Relaxed point defects in GeSi (F-43m)

Each is one defect in a periodic cell, named by the atoms that it adds and removes. Nearby atoms may have rearranged, and its site needn't be the most stable one. Unless it was free, the lattice is the bulk crystal's, which may come from another functional.

One interstitial Li atom (Ge64LiSi64, charge +1), relaxed in r2SCAN:
129
Lattice="-11.0903 0 11.0903 0 11.0903 11.0903 -11.0903 11.0903 0" pbc="T T T"
Ge -5.537 5.535 0.011
Ge -8.325 8.322 0.01
Ge -11.09 11.087 0.002
Ge -5.541 2.769 2.773
Ge -8.316 5.545 2.78
Ge -2.772 5.538 2.773
Ge -11.09 8.319 2.773
Ge -5.546 8.314 2.782
Ge -8.321 11.086 2.773
Ge -11.091 13.857 2.773
Si -4.159 4.159 4.16
Si -6.931 6.931 4.165
Si -9.704 9.703 4.161
Si -12.477 12.474 4.159
Ge -5.538 0.008 5.537
Ge -8.317 2.779 5.546
Ge -2.772 2.769 5.542
Ge -11.082 5.544 5.547
Ge -5.544 5.542 5.544
Ge -0.01 5.535 5.538
Ge -13.852 8.322 5.537
Ge -8.318 8.316 5.545
Ge -2.781 8.315 5.547
Ge -11.091 11.087 5.543
Ge -5.546 11.08 5.548
Ge -8.327 13.848 5.536
Si -6.932 4.165 6.932
Si -9.698 6.932 6.931
Si -4.165 6.931 6.931
Si -12.469 9.702 6.936
Si -6.931 9.698 6.932
Si -15.251 12.485 6.935
Si -9.703 12.467 6.935
Si -12.486 15.25 6.934
Ge -8.324 0.007 8.325
Ge -11.089 2.769 8.322
Ge -5.545 2.78 8.317
Ge -13.852 5.534 8.328
Ge -8.318 5.544 8.319
Ge -2.78 5.545 8.317
Ge -11.081 8.315 8.317
Ge -5.544 8.316 8.319
Ge -0.01 8.322 8.326
Ge -13.854 11.097 8.309
Ge -8.316 11.08 8.316
Ge -2.77 11.086 8.323
Ge -5.535 13.847 8.327
Ge -11.098 13.853 8.306
Ge -16.586 8.363 8.363
Ge -8.361 16.585 8.363
Si -9.703 4.16 9.703
Si -12.467 6.935 9.703
Si -6.931 6.932 9.699
Si -15.213 9.741 9.742
Si -9.704 9.706 9.705
Si -4.16 9.703 9.705
Si -18.017 12.485 9.702
Si -12.476 12.478 9.706
Si -6.934 12.467 9.703
Si -15.248 15.25 9.705
Si -9.739 15.214 9.74
Si -12.484 18.018 9.705
Ge -8.321 2.769 11.089
Ge -11.09 5.54 11.091
Ge -5.547 5.544 11.083
Ge -13.854 8.303 11.099
Ge -8.317 8.314 11.082
Ge -2.772 8.319 11.091
Ge -16.645 11.098 11.101
Ge -11.089 11.089 11.09
Ge -5.543 11.087 11.092
Ge -13.862 13.862 11.09
Ge -8.305 13.853 11.098
Ge -2.771 13.858 11.092
Ge -11.099 16.641 11.1
Si -12.476 4.156 12.477
Si -15.25 6.934 12.487
Si -9.703 6.935 12.467
Si -18.018 9.702 12.485
Si -12.478 9.707 12.476
Si -6.936 9.702 12.469
Si -20.794 12.476 12.477
Si -15.247 12.48 12.477
Si -9.706 12.479 12.475
Si -4.159 12.474 12.477
Si -18.02 15.249 12.467
Si -12.478 15.248 12.479
Si -6.933 15.25 12.486
Si -15.25 18.019 12.468
Si -9.704 18.018 12.485
Si -12.477 20.795 12.478
Ge -8.327 5.532 13.851
Ge -11.101 8.304 13.853
Ge -5.537 8.321 13.852
Ge -13.863 11.089 13.863
Ge -8.309 11.097 13.854
Ge -16.648 13.853 13.856
Ge -11.089 13.862 13.863
Ge -13.856 16.644 13.856
Ge -13.864 22.176 13.864
Si -15.248 9.706 15.248
Si -9.743 9.74 15.212
Si -12.479 12.48 15.247
Si -20.796 15.247 15.249
Si -15.216 15.214 15.215
Si -9.705 15.25 15.248
Si -18.025 18.021 15.221
Si -15.25 20.793 15.249
Si -12.486 6.935 15.251
Si -18.019 12.466 15.25
Si -6.936 12.485 15.251
Si -12.467 18.018 15.25
Ge -8.365 8.362 16.586
Ge -11.1 11.099 16.644
Ge -13.856 13.854 16.649
Ge -16.593 16.59 16.591
Si -12.484 9.703 18.017
Si -15.248 12.465 18.021
Si -9.702 12.484 18.018
Si -18.02 15.218 18.021
Si -12.467 15.25 18.02
Si -20.819 18.022 18.021
Li -18.025 18.002 18.038
Si -15.221 18.021 18.023
Si -18.021 20.818 18.02
Si -12.475 12.475 20.796
Si -15.248 15.247 20.797
Si -18.019 18.023 20.82
Si -20.794 20.794 20.795
